Relaxed structures: P63/mmc Re(10-10) on Fm-3m Au(110)

6 cells of Re(10-10) on 6 of Au(110), with [1-210] along [001]; the film is strained by −0.4% and −1.9% in the plane and +1.0% along its normal. The learned potential PET-MAD placed the film on the substrate, for up to three pairs of terminations. DFT then relaxed up to 6 Å on each side of the interface, with the rest of the substrate held and the rest of the film rigid, and the same atoms of each slab alone.

The interface (Au48Re60), relaxed in r2SCAN+rVV10:
108
Lattice="0 8.2232 0 -8.722 0 0 0 0 35.84" pbc="T T F"
Au -7.262 2.052 6.699
Au -4.355 2.052 6.699
Au -1.448 2.052 6.699
Au -7.262 6.164 6.699
Au -4.355 6.164 6.699
Au -1.448 6.164 6.699
Au -8.717 4.108 7.957
Au -5.81 4.108 7.957
Au -2.903 4.108 7.957
Au -8.717 8.22 7.957
Au -5.81 8.22 7.957
Au -2.903 8.22 7.957
Au -7.264 2.054 9.541
Au -4.357 2.054 9.541
Au -1.45 2.054 9.541
Au -7.264 6.166 9.541
Au -4.357 6.166 9.541
Au -1.45 6.166 9.541
Au -8.72 0.001 10.956
Au -5.813 0.001 10.956
Au -2.906 0.001 10.956
Au -8.72 4.112 10.956
Au -5.813 4.112 10.956
Au -2.906 4.112 10.956
Au -1.403 2.059 12.25
Au -7.12 2.057 12.392
Au -4.506 6.167 12.414
Au -1.625 6.168 12.384
Au -4.281 2.059 12.509
Au -7.369 6.166 12.452
Au -0.287 4.165 13.76
Au -0.286 8.175 13.755
Au -6.008 4.336 14.1
Au -6.006 7.997 14.093
Au -3.101 4.723 14.357
Au -3.097 7.589 14.368
Au -2.334 2.045 14.715
Au -7.655 2.058 15.065
Au -5.017 2.05 15.3
Au -7.955 6.173 15.417
Au -4.864 6.161 16.242
Au -0.731 0.505 16.41
Au -0.741 3.591 16.411
Au -1.922 6.16 16.783
Au -3.415 0.498 16.898
Au -3.422 3.603 16.895
Au -6.771 4.143 16.976
Au -6.753 8.207 16.971
Re -4.806 2.047 18.746
Re -0.428 2.047 18.722
Re -4.827 4.816 18.813
Re -0.388 4.785 18.776
Re -4.824 7.503 18.812
Re -0.389 7.534 18.775
Re -6.975 0.681 19.613
Re -2.603 0.674 19.591
Re -6.975 3.414 19.614
Re -2.603 3.423 19.59
Re -7.004 6.16 19.592
Re -2.588 6.16 19.584
Re -4.788 0.68 21.14
Re -0.439 0.681 21.124
Re -4.788 3.415 21.139
Re -0.439 3.415 21.124
Re -4.78 6.159 21.161
Re -0.446 6.16 21.165
Re -6.972 2.048 21.988
Re -2.61 2.048 21.954
Re -6.97 4.788 21.961
Re -2.614 4.789 21.959
Re -6.97 7.531 21.962
Re -2.614 7.53 21.959
Re -4.79 2.048 23.557
Re -0.434 2.048 23.556
Re -4.793 4.787 23.561
Re -0.428 4.788 23.556
Re -4.793 7.533 23.561
Re -0.428 7.532 23.556
Re -6.972 0.677 24.367
Re -2.611 0.677 24.367
Re -6.972 3.418 24.367
Re -2.611 3.418 24.367
Re -6.972 6.16 24.367
Re -2.611 6.16 24.367
Re -4.795 0.677 25.98
Re -0.434 0.677 25.98
Re -4.795 3.418 25.98
Re -0.434 3.418 25.98
Re -4.795 6.159 25.98
Re -0.434 6.159 25.98
Re -6.971 2.049 26.808
Re -2.61 2.049 26.808
Re -6.971 4.79 26.808
Re -2.61 4.79 26.808
Re -6.971 7.531 26.808
Re -2.61 7.531 26.808
Re -4.792 2.051 28.395
Re -0.431 2.051 28.395
Re -4.792 4.792 28.395
Re -0.431 4.792 28.395
Re -4.792 7.533 28.395
Re -0.431 7.533 28.395
Re -6.975 0.674 29.06
Re -2.614 0.674 29.06
Re -6.975 3.416 29.06
Re -2.614 3.416 29.06
Re -6.975 6.156 29.06
Re -2.614 6.156 29.06

The strained slab of P63/mmc Re(10-10) alone (Re60), relaxed in r2SCAN+rVV10:
60
Lattice="0 8.2232 0 -8.722 0 0 0 0 24" pbc="T T F"
Re -4.975 2.041 6.922
Re -0.614 2.041 6.922
Re -4.975 4.782 6.922
Re -0.614 4.782 6.922
Re -4.975 7.523 6.922
Re -0.614 7.523 6.922
Re -7.155 0.672 7.58
Re -2.794 0.672 7.58
Re -7.155 3.413 7.58
Re -2.794 3.413 7.58
Re -7.155 6.154 7.58
Re -2.794 6.154 7.58
Re -4.974 0.671 9.189
Re -0.614 0.671 9.189
Re -4.974 3.412 9.189
Re -0.614 3.412 9.189
Re -4.974 6.153 9.189
Re -0.614 6.153 9.189
Re -7.155 2.042 9.988
Re -2.794 2.042 9.988
Re -7.155 4.783 9.988
Re -2.794 4.783 9.988
Re -7.155 7.524 9.988
Re -2.794 7.524 9.988
Re -4.975 2.042 11.598
Re -0.614 2.042 11.598
Re -4.975 4.783 11.598
Re -0.614 4.783 11.598
Re -4.975 7.524 11.598
Re -0.614 7.524 11.598
Re -7.154 0.671 12.394
Re -2.793 0.671 12.394
Re -7.154 3.412 12.394
Re -2.793 3.412 12.394
Re -7.154 6.153 12.394
Re -2.793 6.153 12.394
Re -4.978 0.671 14.007
Re -0.617 0.671 14.007
Re -4.978 3.412 14.007
Re -0.617 3.412 14.007
Re -4.978 6.153 14.007
Re -0.617 6.153 14.007
Re -7.153 2.042 14.835
Re -2.792 2.042 14.835
Re -7.153 4.784 14.835
Re -2.792 4.784 14.835
Re -7.153 7.524 14.835
Re -2.792 7.524 14.835
Re -4.974 2.045 16.422
Re -0.613 2.045 16.422
Re -4.974 4.786 16.422
Re -0.613 4.786 16.422
Re -4.974 7.527 16.422
Re -0.613 7.527 16.422
Re -7.157 0.668 17.087
Re -2.796 0.668 17.087
Re -7.157 3.409 17.087
Re -2.796 3.409 17.087
Re -7.157 6.15 17.087
Re -2.796 6.15 17.087
